Relaxed point defects in MgSc2Se4 (Fd-3m)

Each is one defect in a periodic cell, named by the atoms that it adds and removes. Nearby atoms may have rearranged, and its site needn't be the most stable one. Unless it was free, the lattice is the bulk crystal's, which may come from another functional.

One interstitial Se atom (Mg8Sc16Se33, charge -1, atomic moments summing to 0.7 μB), relaxed in r2SCAN:
57
Lattice="0 0 11.1757 0 -11.1757 0 11.1757 0 0" pbc="T T T"
Sc 5.534 -11.046 0.011
Sc 8.341 -8.379 0.026
Se 8.307 -11.039 0.101
Sc 10.883 -5.492 0.092
Se 0.115 -2.835 0.106
Se 5.658 -8.414 0.157
Se 4.519 -5.047 0.54
Mg 1.404 -9.758 1.366
Mg 6.95 -4.125 1.46
Sc 2.951 -5.594 2.596
Se 5.688 -11.073 2.746
Se 0.115 -5.479 2.749
Se 2.728 -2.872 2.713
Sc 8.404 -11.159 2.795
Se 8.337 -8.466 2.75
Sc 0.041 -2.779 2.806
Sc 5.635 -8.377 2.902
Se 2.92 -8.297 2.861
Se 8.499 -2.69 2.895
Se 11.114 -0.059 2.895
Se 5.773 -5.722 3.164
Mg 9.791 -6.932 4.216
Mg 4.19 -1.381 4.204
Se 2.858 -5.657 5.449
Se 11.114 -2.69 5.525
Se 8.478 -0.074 5.511
Sc 0.007 -11.159 5.602
Sc 2.766 -8.35 5.586
Se 5.467 -8.299 5.598
Sc 8.404 -2.791 5.602
Se 2.702 -11.078 5.683
Se 0.065 -8.446 5.699
Sc 5.534 -5.574 5.715
Se 8.307 -5.484 5.721
Se 5.688 -2.839 5.687
Mg 7.009 -9.77 6.991
Mg 1.404 -4.219 7.003
Se 0.065 -11.062 8.315
Se 2.687 -8.463 8.298
Se 5.657 -5.428 8.348
Se 8.337 -2.835 8.295
Sc 2.766 -11.174 8.411
Sc 11.147 -8.336 8.425
Sc 8.341 -5.559 8.382
Sc 5.635 -2.683 8.383
Se 5.467 -11.162 8.462
Se 8.438 -8.275 8.486
Se 11.001 -5.634 8.467
Se 2.92 -2.723 8.463
Mg 4.2 -6.982 9.78
Mg 9.791 -1.368 9.829
Se 2.191 -5.816 10.941
Se 5.772 -2.421 11.039
Se 11.001 -8.293 11.127
Se 8.292 -5.665 11.095
Se 2.858 -0.136 11.104
Sc 2.952 -2.989 11.166

One interstitial Mg atom (Mg17Sc32Se64, charge +2), relaxed in r2SCAN:
113
Lattice="11.1757 -11.1757 0 11.1757 0 11.1757 0 -11.1757 11.1757" pbc="T T T"
Sc 8.388 -8.389 0
Sc 2.782 -2.782 0
Se 8.3 -8.389 2.714
Se 2.782 -2.871 2.714
Sc 5.585 -8.39 2.805
Sc 2.78 -5.585 2.805
Sc 11.291 -13.897 2.864
Se 11.16 -11.188 2.932
Sc 8.451 -11.056 2.864
Se 5.491 -5.679 2.882
Mg 9.803 -6.966 4.215
Mg 4.207 -1.372 4.215
Se 5.449 -8.333 5.511
Se 2.838 -5.721 5.511
Se 11.161 -13.831 5.574
Se 8.519 -11.187 5.574
Sc 11.229 -11.121 5.641
Sc 5.533 -5.639 5.558
Sc 8.349 -2.827 5.56
Sc 8.451 -13.897 5.701
Se 13.941 -11.055 5.71
Se 11.297 -8.409 5.71
Se 8.242 -5.542 5.684
Se 5.633 -2.931 5.682
Mg 12.592 -15.373 7.008
Mg 6.976 -9.755 7.006
Se 2.548 -8.62 8.144
Se 13.913 -8.438 8.328
Se 8.28 -2.895 8.287
Se 11.096 -16.897 8.43
Sc 8.39 -16.761 8.371
Sc 5.585 -13.955 8.371
Se 8.299 -14.047 8.371
Se 5.449 -11.248 8.43
Se 11.298 -11.053 8.354
Sc 14.002 -11.149 8.415
Sc 11.201 -8.349 8.416
Se 5.616 -5.559 8.414
Sc 8.398 -5.587 8.366
Sc 5.588 -2.776 8.363
Se 14.073 -13.876 8.484
Se 16.717 -11.271 8.519
Se 8.474 -8.278 8.485
Se 11.079 -5.634 8.52
Mg 3.943 -7.234 9.53
Mg 9.801 -12.548 9.796
Mg 15.382 -6.964 9.797
Mg 9.755 -1.416 9.787
Se 11.095 -19.508 11.04
Se 2.838 -11.25 11.04
Se 8.468 -16.854 11.082
Sc 11.144 -16.814 11.123
Se 16.737 -14 11.146
Se 5.493 -13.878 11.083
Se 14.106 -11.272 11.129
Sc 5.534 -11.202 11.123
Se 11.078 -8.243 11.13
Se 8.35 -5.614 11.147
Mg 16.756 -16.757 11.176
Se 14 -16.737 11.204
Se 11.273 -14.105 11.222
Sc 13.955 -13.955 11.175
Se 8.243 -11.078 11.222
Sc 16.814 -11.144 11.228
Se 5.614 -8.35 11.204
Sc 8.394 -8.395 11.176
Sc 11.202 -5.534 11.229
Se 19.509 -11.096 11.311
Se 16.854 -8.468 11.269
Se 13.878 -5.493 11.27
Se 11.25 -2.839 11.311
Mg 12.591 -20.93 12.564
Mg 6.964 -15.382 12.555
Mg 12.548 -9.801 12.555
Mg 18.409 -15.119 12.821
Se 11.271 -16.717 13.832
Se 5.635 -11.081 13.832
Se 16.735 -16.793 13.938
Se 13.877 -14.073 13.867
Sc 11.149 -14.002 13.936
Sc 8.349 -11.202 13.936
Se 16.898 -11.096 13.921
Se 8.278 -8.474 13.868
Se 11.25 -5.45 13.922
Sc 13.953 -16.764 13.987
Se 8.438 -13.913 14.023
Se 11.054 -11.297 13.997
Sc 5.588 -8.4 13.986
Se 14.047 -8.299 13.981
Se 14.072 -19.455 14.064
Se 19.797 -13.726 14.208
Mg 15.373 -12.592 15.344
Mg 9.755 -6.975 15.345
Se 11.054 -13.941 16.641
Se 8.409 -11.297 16.641
Se 16.718 -19.419 16.668
Se 14.107 -16.809 16.668
Sc 11.12 -11.228 16.71
Sc 13.896 -8.45 16.65
Sc 14.003 -19.525 16.792
Sc 16.816 -16.709 16.794
Se 19.51 -16.625 16.841
Se 16.898 -14.014 16.841
Se 13.83 -11.16 16.778
Se 11.186 -8.518 16.778
Mg 18.143 -20.979 18.136
Mg 12.548 -15.383 18.137
Se 11.188 -11.159 19.42
Se 16.855 -16.667 19.47
Sc 13.897 -11.289 19.488
Sc 11.055 -8.45 19.487
Se 19.564 -19.476 19.638
Se 14.046 -13.957 19.637

One Mg vacancy (Mg15Sc32Se64, charge -2), relaxed in r2SCAN:
111
Lattice="11.1757 -11.1757 0 11.1757 0 11.1757 0 -11.1757 11.1757" pbc="T T T"
Se 8.295 -8.465 2.712
Se 2.714 -2.885 2.712
Sc 11.17 -13.885 2.799
Sc 8.472 -11.185 2.798
Se 11.104 -11.252 2.867
Se 5.503 -5.677 2.874
Mg 9.797 -7.005 4.172
Mg 4.175 -1.383 4.171
Se 11.092 -13.901 5.515
Se 8.455 -11.263 5.514
Sc 11.171 -11.185 5.501
Se 5.503 -8.303 5.5
Se 2.877 -5.677 5.5
Sc 5.587 -5.593 5.584
Se 13.891 -11.099 5.674
Se 11.257 -8.465 5.674
Se 8.304 -5.512 5.665
Se 5.668 -2.875 5.665
Mg 12.579 -15.37 6.982
Mg 6.986 -9.778 6.982
Se 8.302 -14.053 8.3
Se 11.253 -11.102 8.278
Se 2.713 -8.466 8.293
Se 13.894 -8.462 8.279
Se 5.668 -5.512 8.302
Se 8.304 -2.875 8.302
Sc 8.384 -16.767 8.381
Sc 13.956 -11.165 8.374
Sc 11.191 -8.399 8.375
Sc 8.385 -5.593 8.382
Sc 5.587 -2.795 8.382
Sc 11.17 -19.553 8.467
Se 11.091 -16.837 8.451
Se 14.053 -13.887 8.466
Se 5.517 -11.264 8.451
Se 16.678 -11.261 8.467
Sc 2.801 -11.185 8.468
Se 8.469 -8.302 8.466
Se 11.094 -5.677 8.467
Mg 9.788 -12.567 9.785
Mg 4.175 -7.006 9.794
Mg 15.36 -6.996 9.785
Mg 9.798 -1.382 9.794
Se 11.1 -19.484 11.1
Se 8.454 -16.837 11.089
Se 5.518 -13.901 11.089
Se 16.679 -13.887 11.092
Se 2.87 -11.255 11.101
Se 14.053 -11.261 11.093
Se 11.095 -8.304 11.093
Se 8.469 -5.677 11.092
Sc 8.466 -19.554 11.167
Sc 11.17 -16.85 11.167
Sc 13.957 -13.979 11.189
Sc 2.801 -13.889 11.167
Sc 5.504 -11.185 11.167
Sc 16.771 -11.165 11.189
Sc 8.377 -8.399 11.189
Sc 11.191 -5.585 11.189
Se 13.89 -16.681 11.255
Se 11.253 -14.074 11.251
Se 8.281 -11.103 11.25
Se 19.473 -11.098 11.255
Se 5.675 -8.466 11.255
Se 16.866 -8.461 11.251
Se 13.894 -5.49 11.251
Se 11.257 -2.884 11.255
Mg 6.985 -15.37 12.576
Mg 18.162 -15.37 12.567
Mg 12.574 -9.783 12.571
Se 11.257 -16.678 13.888
Se 13.894 -14.076 13.892
Se 5.677 -11.098 13.888
Se 16.869 -11.102 13.892
Se 8.28 -8.461 13.892
Se 11.253 -5.488 13.892
Sc 16.677 -19.553 13.975
Se 14.044 -19.487 14.044
Sc 13.978 -16.855 13.974
Sc 11.191 -13.978 13.954
Se 8.469 -13.887 14.05
Se 11.095 -11.26 14.049
Sc 8.377 -11.164 13.954
Sc 16.77 -8.4 13.954
Se 14.052 -8.304 14.049
Sc 13.956 -5.585 13.954
Se 16.693 -16.838 14.054
Se 19.63 -13.901 14.053
Mg 15.359 -12.567 15.356
Mg 9.788 -6.996 15.356
Sc 13.977 -19.554 16.678
Se 16.694 -19.475 16.691
Se 14.056 -16.838 16.69
Se 11.096 -13.887 16.676
Se 8.469 -11.26 16.676
Sc 16.764 -16.767 16.761
Se 19.478 -16.686 16.842
Se 16.845 -14.053 16.842
Sc 8.386 -13.97 16.759
Sc 19.56 -13.971 16.761
Sc 11.191 -11.164 16.768
Sc 13.957 -8.399 16.768
Se 13.895 -11.102 16.864
Se 11.253 -8.461 16.864
Mg 18.161 -20.963 18.159
Mg 12.569 -15.37 18.159
Se 16.846 -16.685 19.475
Se 11.258 -11.097 19.468
Se 19.63 -19.474 19.627
Sc 16.763 -13.971 19.557
Se 14.056 -13.901 19.627
